Relaxed point defects in Cu2MgGeSe4 (Pmn21)

Each is one defect in a periodic cell, named by the atoms that it adds and removes. Nearby atoms may have rearranged, and its site needn't be the most stable one. Unless it was free, the lattice is the bulk crystal's, which may come from another functional.

One Se vacancy (Cu16Ge8Mg8Se31), relaxed in r2SCAN:
63
Lattice="8.0314 6.8637 -6.5696 8.0314 -6.8637 -6.5696 -8.0314 -6.8637 -6.5696" pbc="T T T"
Se 6.131 -4.544 -17.346
Se 9.932 -4.544 -17.346
Ge 8.031 -5.688 -16.405
Se 8.031 -5.538 -14.008
Se 2.119 -2.36 -14.014
Se 5.937 -2.354 -13.962
Se 10.126 -2.354 -13.962
Se 2.016 -9.135 -13.915
Se 4.036 -5.759 -13.888
Cu 2.023 -11.452 -13.198
Ge 4.02 -8.04 -13.168
Mg 8.031 -0.98 -13.181
Cu 2.064 -4.616 -13.102
Cu 6.011 -4.62 -13.077
Cu 10.052 -4.62 -13.077
Ge 4.005 -1.17 -13.144
Ge 12.058 -1.17 -13.144
Mg 0 -7.746 -12.941
Se 4.028 -8.085 -10.755
Se 6.131 2.374 -10.769
Se 9.931 2.374 -10.769
Se -1.861 -4.504 -10.73
Se 1.861 -4.504 -10.73
Se 6.132 -4.461 -10.682
Se 9.931 -4.461 -10.682
Se 4.017 -1.342 -10.743
Se 12.045 -1.342 -10.743
Se 0 -1.098 -10.568
Se 8.031 -1.064 -10.588
Ge 0 -6.037 -10.198
Mg -3.97 -5.664 -9.881
Mg 3.97 -5.664 -9.881
Ge 8.031 -5.677 -9.875
Mg 4.039 1.081 -9.915
Mg 12.024 1.081 -9.915
Ge 8.031 1.219 -9.874
Cu -1.978 -2.265 -9.839
Cu 1.978 -2.265 -9.839
Cu 6.062 -2.194 -9.77
Cu 10.001 -2.194 -9.77
Cu -2.474 -9.44 -9.676
Cu 2.474 -9.44 -9.676
Se 0 -5.58 -7.698
Se 8.031 -5.556 -7.482
Se 8.031 1.422 -7.475
Se -2.126 -2.392 -7.444
Se 2.126 -2.392 -7.444
Se 5.912 4.504 -7.444
Se -4.009 -5.745 -7.285
Se 4.009 -5.745 -7.285
Se 6.016 -2.272 -7.345
Se 3.996 1.104 -7.319
Cu -1.941 -4.681 -6.616
Cu 1.941 -4.681 -6.616
Cu 6.009 -4.588 -6.629
Ge 4.012 -1.177 -6.598
Mg 0 -1.118 -6.618
Mg 8.031 5.757 -6.597
Cu 5.967 2.248 -6.532
Se 4.003 -1.221 -4.185
Se 0 -1.1 -4.019
Cu -2.017 -2.237 -3.275
Cu 2.017 -2.237 -3.275
